Relaxed structures from a DFT study of these cases:
- tetrakis(dimethylamido)zirconium adsorbed on a full inhibitor layer of acetic acid (bound by AcOH → C2H3O2* + ½ H2; 7.4 per nm²) on bare W(110)
- the reaction Zr(NMe2)4 → C8H23N4Zr* + H* (by C-H scission; Zr(NMe2)4 = tetrakis(dimethylamido)zirconium) at a full inhibitor layer of acetic acid (bound by AcOH → C2H3O2* + ½ H2; 7.4 per nm²) on bare W(110)
- the reaction Zr(NMe2)4 → Zr(NMe2)3* + NMe2* (Zr(NMe2)4 = tetrakis(dimethylamido)zirconium) at a full inhibitor layer of acetic acid (bound by AcOH → C2H3O2* + ½ H2; 7.4 per nm²) on bare W(110)
- the reaction [C2H3O2]* + Zr(NMe2)4 → NMe2* + [C2H3O2]Zr(NMe2)3* (Zr(NMe2)4 = tetrakis(dimethylamido)zirconium) at a full inhibitor layer of acetic acid (bound by AcOH → C2H3O2* + ½ H2; 7.4 per nm²) on bare W(110)
- tetrakis(dimethylamido)zirconium adsorbed on a full inhibitor layer of acetic acid (bound by AcOH → C2H3O2* + ½ H2; 7.4 per nm²), less one molecule per cell, on bare W(110)
- the reaction Zr(NMe2)4 → C8H23N4Zr* + H* (by C-H scission; Zr(NMe2)4 = tetrakis(dimethylamido)zirconium) at a full inhibitor layer of acetic acid (bound by AcOH → C2H3O2* + ½ H2; 7.4 per nm²), less one molecule per cell, on bare W(110)
- the reaction Zr(NMe2)4 → Zr(NMe2)3* + NMe2* (Zr(NMe2)4 = tetrakis(dimethylamido)zirconium) at a full inhibitor layer of acetic acid (bound by AcOH → C2H3O2* + ½ H2; 7.4 per nm²), less one molecule per cell, on bare W(110)
- the reaction [C2H3O2]* + Zr(NMe2)4 → NMe2* + [C2H3O2]Zr(NMe2)3* (Zr(NMe2)4 = tetrakis(dimethylamido)zirconium) at a full inhibitor layer of acetic acid (bound by AcOH → C2H3O2* + ½ H2; 7.4 per nm²), less one molecule per cell, on bare W(110)

They can include metastable forms and reference structures, such as a clean host or a free molecule. Learned potentials proposed many of the starting structures, and made any amorphous part.

A slab (C20H30O20W84), relaxed in r2SCAN+rVV10 with the first 42 atoms held:
154
Lattice="12.9382 0 0 -5.9863 11.47 0 0 0 25" pbc="T T F"
W 3.862 0.273 6
W 11.586 0.819 6
W 6.373 1.365 6
W 1.159 1.912 6
W 8.883 2.458 6
W 3.669 3.004 6
W -1.545 3.55 6
W 6.179 4.096 6
W 0.965 4.643 6
W 8.69 5.189 6
W 3.476 5.735 6
W -1.738 6.281 6
W 5.986 6.827 6
W 0.772 7.374 6
W 8.497 7.92 6
W 3.283 8.466 6
W -1.931 9.012 6
W 5.793 9.558 6
W 0.579 10.104 6
W -4.635 10.651 6
W 3.09 11.197 6
W 0 0 8.235
W 7.724 0.546 8.235
W 2.51 1.092 8.235
W 10.235 1.639 8.235
W 5.021 2.185 8.235
W -0.193 2.731 8.235
W 7.531 3.277 8.235
W 2.317 3.823 8.235
W 10.042 4.37 8.235
W 4.828 4.916 8.235
W -0.386 5.462 8.235
W 7.338 6.008 8.235
W 2.124 6.554 8.235
W -3.09 7.101 8.235
W 4.635 7.647 8.235
W -0.579 8.193 8.235
W 7.145 8.739 8.235
W 1.931 9.285 8.235
W -3.283 9.832 8.235
W 4.441 10.378 8.235
W -0.772 10.924 8.235
W 5.973 6.812 10.45
W 3.858 0.275 10.468
W 11.591 0.816 10.469
W 6.375 1.364 10.484
W 1.156 1.918 10.473
W 8.887 2.456 10.466
W 3.67 3.005 10.459
W -1.552 3.548 10.467
W 6.18 4.089 10.468
W 0.966 4.639 10.468
W 8.684 5.19 10.462
W 3.477 5.735 10.468
W -1.736 6.283 10.464
W 0.771 7.37 10.479
W 8.495 7.922 10.457
W 3.279 8.466 10.464
W -1.929 9.014 10.452
W 5.799 9.561 10.463
W 0.578 10.108 10.465
W -4.619 10.671 10.456
W 3.093 11.193 10.458
W 7.153 8.747 12.536
W 12.928 0 12.681
W 7.735 0.534 12.685
W 2.528 1.08 12.679
W 10.219 1.646 12.677
W 5.013 2.199 12.685
W -0.18 2.724 12.677
W 7.513 3.292 12.673
W 2.316 3.836 12.688
W 10.035 4.36 12.67
W 4.811 4.936 12.678
W -0.414 5.469 12.666
W 7.346 6.013 12.658
W 2.116 6.552 12.672
W -3.109 7.114 12.656
W 4.678 7.653 12.664
W -0.592 8.192 12.681
W 1.957 9.268 12.666
W -3.293 9.831 12.682
W 4.451 10.368 12.684
W -0.758 10.902 12.663
O 7.297 3.229 14.746
O 4.885 5.224 14.748
O -0.467 5.684 14.738
O -3.294 7.007 14.737
O 1.974 9.033 14.737
O -0.557 10.967 14.727
O 7.496 0.336 14.775
O 2.517 0.819 14.758
O 10.251 1.899 14.75
O 5.232 2.386 14.768
O 0.037 2.863 14.757
O 2.099 3.715 14.755
O 10.002 4.116 14.757
O 7.535 6.292 14.759
O 2.144 6.81 14.767
O 4.796 7.456 14.769
O -0.659 7.907 14.764
O -3.295 10.064 14.76
O 4.626 10.503 14.753
O 6.723 11.264 14.777
C 8.578 6.711 15.344
C -0.641 6.782 15.344
C 2.107 7.936 15.349
C 0.495 11.311 15.343
C 6.245 2.869 15.352
C 10.119 3.006 15.35
C 1.072 3.287 15.353
C 4.887 6.335 15.353
C 5.655 10.906 15.362
C -3.355 11.178 15.356
C 6.231 3.017 16.842
C 10.092 2.972 16.846
C 1.069 3.272 16.849
C 5.02 6.3 16.843
C -0.837 6.711 16.827
C 8.521 6.924 16.826
C 2.241 8.001 16.838
C 0.492 11.095 16.824
C 5.621 10.912 16.859
C -3.309 11.178 16.851
H -1.651 6.015 17.032
H 0.145 10.08 17.016
H 6.712 3.954 17.113
H 5.996 5.888 17.092
H 7.647 7.531 17.068
H 3.075 8.663 17.079
H 3.078 0.653 17.216
H 0.934 2.245 17.194
H 9.257 2.349 17.17
H 11.012 2.512 17.212
H 5.212 2.984 17.222
H 2.004 3.67 17.236
H 0.226 3.861 17.215
H -3.518 7.426 17.172
H -1.071 7.691 17.237
H 5.967 9.941 17.228
H -2.708 10.341 17.204
H -4.325 11.058 17.236
H 4.6 11.069 17.202
H 1.483 11.246 17.248
H 12.266 0.214 17.254
H 5.759 0.299 17.293
H 6.814 2.213 17.295
H 9.988 3.973 17.258
H 4.266 5.633 17.264
H 8.411 5.966 17.341
H 0.062 6.314 17.302
H 2.405 7.015 17.262
H 4.928 7.294 17.272
H 1.344 8.439 17.273

A slab (C28H54N4O20W84Zr, net moment 0.9 μB), relaxed in r2SCAN+rVV10 with the first 42 atoms held:
191
Lattice="12.9382 0 0 -5.9863 11.47 0 0 0 32.5" pbc="T T F"
W 3.862 0.273 6
W 11.586 0.819 6
W 6.373 1.365 6
W 1.159 1.912 6
W 8.883 2.458 6
W 3.669 3.004 6
W -1.545 3.55 6
W 6.179 4.096 6
W 0.965 4.643 6
W 8.69 5.189 6
W 3.476 5.735 6
W -1.738 6.281 6
W 5.986 6.827 6
W 0.772 7.374 6
W 8.497 7.92 6
W 3.283 8.466 6
W -1.931 9.012 6
W 5.793 9.558 6
W 0.579 10.104 6
W -4.635 10.651 6
W 3.09 11.197 6
W 0 0 8.235
W 7.724 0.546 8.235
W 2.51 1.092 8.235
W 10.235 1.639 8.235
W 5.021 2.185 8.235
W -0.193 2.731 8.235
W 7.531 3.277 8.235
W 2.317 3.823 8.235
W 10.042 4.37 8.235
W 4.828 4.916 8.235
W -0.386 5.462 8.235
W 7.338 6.008 8.235
W 2.124 6.554 8.235
W -3.09 7.101 8.235
W 4.635 7.647 8.235
W -0.579 8.193 8.235
W 7.145 8.739 8.235
W 1.931 9.285 8.235
W -3.283 9.832 8.235
W 4.441 10.378 8.235
W -0.772 10.924 8.235
W 5.969 6.806 10.442
W 3.859 0.278 10.473
W 11.596 0.816 10.474
W 6.378 1.367 10.484
W 1.157 1.921 10.478
W 8.89 2.456 10.463
W 3.672 3.008 10.457
W -1.549 3.551 10.463
W 6.181 4.087 10.467
W 0.968 4.641 10.468
W 8.684 5.189 10.459
W 3.476 5.734 10.467
W -1.736 6.287 10.462
W 0.77 7.373 10.477
W 8.493 7.92 10.458
W 3.277 8.465 10.463
W -1.931 9.019 10.457
W 5.798 9.559 10.466
W 0.578 10.112 10.464
W -4.62 10.67 10.467
W 3.096 11.193 10.456
W 7.136 8.712 12.536
W 12.905 0.033 12.707
W 7.75 0.541 12.683
W 2.545 1.107 12.677
W 10.225 1.647 12.668
W 5.023 2.207 12.695
W -0.175 2.738 12.677
W 7.518 3.289 12.674
W 2.32 3.851 12.697
W 10.038 4.36 12.664
W 4.809 4.931 12.679
W -0.415 5.482 12.667
W 7.35 6.014 12.654
W 2.108 6.553 12.674
W -3.109 7.105 12.657
W 4.684 7.654 12.661
W -0.596 8.198 12.676
W 1.956 9.27 12.663
W -3.254 9.836 12.706
W 4.443 10.361 12.69
W -0.749 10.911 12.664
H -5.011 10.027 13.55
O 10.256 1.906 14.744
O 0.032 2.896 14.748
O 7.313 3.232 14.746
O 10.012 4.123 14.744
O 4.89 5.225 14.745
O -0.467 5.704 14.738
O 7.542 6.261 14.748
O -3.293 6.989 14.735
O 1.978 9.038 14.733
O 4.606 10.507 14.749
O -0.519 10.987 14.721
O 7.534 0.348 14.769
O 2.541 0.858 14.753
O 5.247 2.393 14.773
O 2.097 3.736 14.761
O 2.151 6.817 14.76
O 4.804 7.455 14.762
O -0.657 7.926 14.759
O -3.134 10.115 14.806
O 6.632 11.44 14.839
C 10.142 3.015 15.342
C 8.587 6.663 15.343
C -0.632 6.804 15.343
C 2.123 7.942 15.344
C 0.534 11.321 15.339
C 6.264 2.87 15.357
C 1.065 3.309 15.354
C 4.9 6.336 15.351
C 5.587 10.989 15.388
C -3.264 11.235 15.372
C 6.258 3.005 16.848
C 10.139 2.996 16.837
C 1.052 3.281 16.849
C 5.056 6.301 16.838
C -0.799 6.743 16.829
C 8.544 6.806 16.83
C 2.299 8.007 16.827
C 0.538 11.091 16.817
C 5.481 10.973 16.881
C -3.24 11.295 16.865
H 3.171 8.629 17.039
H 0.186 10.076 17.001
H 6.737 3.943 17.126
H 6.015 5.841 17.066
H -1.59 6.029 17.06
H 7.681 7.408 17.117
H 3.297 0.707 17.192
H 0.863 2.259 17.185
H 10.99 2.418 17.199
H 9.23 2.497 17.179
H 5.242 2.965 17.236
H 2.001 3.632 17.248
H 0.234 3.905 17.215
H 10.17 4.006 17.24
H -3.491 7.288 17.194
H -1.05 7.723 17.233
H 5.608 9.946 17.241
H 1.533 11.233 17.234
H 4.483 11.298 17.176
H -4.269 11.4 17.22
H 12.22 0.142 17.343
H 5.814 0.293 17.302
H 6.849 2.201 17.291
H 4.281 5.668 17.274
H 8.436 5.823 17.297
H 0.119 6.376 17.291
H 2.435 7.017 17.252
H 5.026 7.296 17.276
H 1.438 8.487 17.288
H -2.81 10.386 17.283
H 7.648 9.787 18.417
H 9.103 0.848 18.825
H 2.657 9.964 18.976
C 7.604 9.095 19.255
H 6.639 6.45 19.435
H -4.401 8.602 19.528
H 1.623 1.785 19.626
N 6.395 8.534 19.571
H 2.068 0.067 19.679
C 9.562 0.812 19.827
H 10.338 1.579 19.858
C 3.123 9.945 19.973
H 3.566 8.949 20.092
N 4.125 10.98 20.108
C 6.432 7.223 20.187
C 1.632 0.882 20.257
H 8.774 1.095 20.544
H 5.469 6.993 20.648
N 0.312 0.523 20.706
H 2.314 10.044 20.714
Zr 6.02 10.361 20.677
H -0.439 2.493 21.003
H 7.207 7.149 20.964
H 2.304 1.093 21.105
C -0.276 1.549 21.546
H 11.683 1.227 21.93
H 0.352 1.773 22.422
H 4.132 8.725 22.407
N 5.999 9.669 22.62
C 4.902 8.902 23.165
H -5.122 10.543 23.193
H 5.235 7.919 23.534
C 7.005 9.948 23.62
H 7.444 9.022 24.023
H 4.417 9.419 24.008
H 6.589 10.504 24.475

A slab (C28H54N4O20W84Zr), relaxed in r2SCAN+rVV10 with the first 42 atoms held:
191
Lattice="12.9382 0 0 -5.9863 11.47 0 0 0 32.5" pbc="T T F"
W 3.862 0.273 6
W 11.586 0.819 6
W 6.373 1.365 6
W 1.159 1.912 6
W 8.883 2.458 6
W 3.669 3.004 6
W -1.545 3.55 6
W 6.179 4.096 6
W 0.965 4.643 6
W 8.69 5.189 6
W 3.476 5.735 6
W -1.738 6.281 6
W 5.986 6.827 6
W 0.772 7.374 6
W 8.497 7.92 6
W 3.283 8.466 6
W -1.931 9.012 6
W 5.793 9.558 6
W 0.579 10.104 6
W -4.635 10.651 6
W 3.09 11.197 6
W 0 0 8.235
W 7.724 0.546 8.235
W 2.51 1.092 8.235
W 10.235 1.639 8.235
W 5.021 2.185 8.235
W -0.193 2.731 8.235
W 7.531 3.277 8.235
W 2.317 3.823 8.235
W 10.042 4.37 8.235
W 4.828 4.916 8.235
W -0.386 5.462 8.235
W 7.338 6.008 8.235
W 2.124 6.554 8.235
W -3.09 7.101 8.235
W 4.635 7.647 8.235
W -0.579 8.193 8.235
W 7.145 8.739 8.235
W 1.931 9.285 8.235
W -3.283 9.832 8.235
W 4.441 10.378 8.235
W -0.772 10.924 8.235
W -1.934 9.015 10.449
W 3.086 11.194 10.433
W 3.85 0.273 10.455
W 11.596 0.812 10.466
W 6.37 1.368 10.467
W 1.154 1.934 10.49
W 8.887 2.459 10.453
W 3.665 3.021 10.465
W -1.54 3.551 10.491
W 6.181 4.096 10.462
W 0.959 4.649 10.465
W 8.697 5.189 10.465
W 3.474 5.722 10.481
W -1.733 6.276 10.477
W 5.987 6.829 10.459
W 0.774 7.363 10.476
W 8.499 7.919 10.478
W 3.278 8.464 10.453
W 5.797 9.56 10.456
W 0.568 10.111 10.458
W -4.637 10.648 10.468
W 7.723 0.539 12.643
W 2.506 1.062 12.601
W 10.203 1.621 12.626
W 5.037 2.2 12.629
W 4.687 7.657 12.642
W -0.598 8.21 12.646
W 1.949 9.279 12.632
W 4.435 10.358 12.643
W 12.902 0.009 12.688
W -0.2 2.758 12.698
W 7.51 3.285 12.658
W 10.048 4.338 12.69
W 4.826 4.944 12.681
W -0.396 5.478 12.722
W 7.365 5.989 12.653
W 2.119 6.534 12.684
W -3.087 7.078 12.664
W 7.178 8.733 12.672
W -3.277 9.844 12.688
W -0.777 10.915 12.679
W 2.329 3.812 12.813
H 3.32 1.293 14.409
O 7.547 0.376 14.708
O 10.102 1.729 14.678
O 5.22 2.38 14.721
O 7.591 6.028 14.731
O 4.82 7.515 14.728
O -0.668 8.072 14.701
O 1.987 9.108 14.717
O 4.564 10.433 14.687
N 2.457 3.238 14.755
O 7.28 3.208 14.768
O 9.877 3.942 14.803
O 4.951 5.289 14.767
O -0.447 5.86 14.81
O -3.267 6.821 14.778
O 2.178 6.895 14.765
O 7.433 8.823 14.776
O -3.478 9.764 14.768
O -0.494 10.975 14.769
O 6.586 11.364 14.803
O -0.277 2.746 14.921
H 1.57 1.323 15.013
C 2.537 1.836 15.046
C 6.214 2.849 15.34
C 9.858 2.788 15.322
C 8.659 6.309 15.342
C 4.963 6.418 15.339
C 2.155 8.025 15.337
C 5.547 10.881 15.339
C 0.588 11.318 15.323
C -0.605 6.992 15.355
C -4.5 9.319 15.364
H 2.341 5.087 15.736
C 2.591 4.048 15.941
H 2.994 1.64 16.027
C -0.262 2.834 16.142
H 3.621 4.002 16.313
H -1.482 4.576 16.306
H 8.686 1.856 16.776
C 9.53 2.547 16.764
C 6.073 3.028 16.824
H 1.944 3.686 16.753
C 8.716 5.996 16.808
C 5.18 6.474 16.822
C -0.724 7.136 16.847
C 2.375 8.096 16.817
C 5.406 10.759 16.825
C 0.773 11.099 16.792
O 0.256 1.899 16.921
C -0.767 4.023 16.898
C -4.5 9.43 16.859
H 5.834 4.074 17.01
H 8.005 5.205 17.031
H 6.189 6.131 17.038
H 3.255 8.717 16.997
H 1.805 10.8 16.968
H 0.092 4.663 17.092
H 9.714 5.661 17.076
H -0.814 8.194 17.084
H 5.465 9.698 17.079
H -4.564 10.489 17.124
H 4.412 11.11 17.106
H 3.687 0.018 17.193
H 10.361 2.026 17.239
H 5.253 2.42 17.201
H -1.609 6.62 17.213
H 2.526 7.105 17.238
H 5.072 7.492 17.182
H 0.084 10.34 17.156
H 6.58 0.555 17.337
H 9.295 3.453 17.312
H 4.478 5.821 17.344
H 1.53 8.577 17.305
H 7.596 8.903 17.301
H -3.555 9.052 17.253
H 6.995 2.799 17.352
H 0.14 6.714 17.359
H 8.474 6.874 17.409
H 6.167 11.306 17.37
H -1.183 3.724 17.861
C 3.853 0.03 18.272
H 4.805 0.537 18.47
H -2.012 10.456 18.601
Zr 1.046 1.718 18.784
H 2.568 5.171 18.89
N 2.784 0.682 18.981
H 3.361 3.595 19.002
H 11.125 2.208 19.418
H 10.488 0.562 19.464
C 2.626 4.246 19.485
N 1.333 3.595 19.573
H 0.181 5.366 19.652
N -0.381 0.733 19.872
C 11.207 1.247 19.937
H 6.019 10.175 20.042
C 0.359 4.44 20.222
H -0.6 3.927 20.327
C 3.053 0.739 20.41
H -5.233 10.534 20.445
H 3.013 4.519 20.479
C 6.684 10.913 20.516
H 3.982 1.284 20.63
H -2.852 11.204 20.849
H 2.245 1.256 20.953
H 10.882 1.408 20.975
H 0.687 4.734 21.23
H 6.409 10.964 21.58
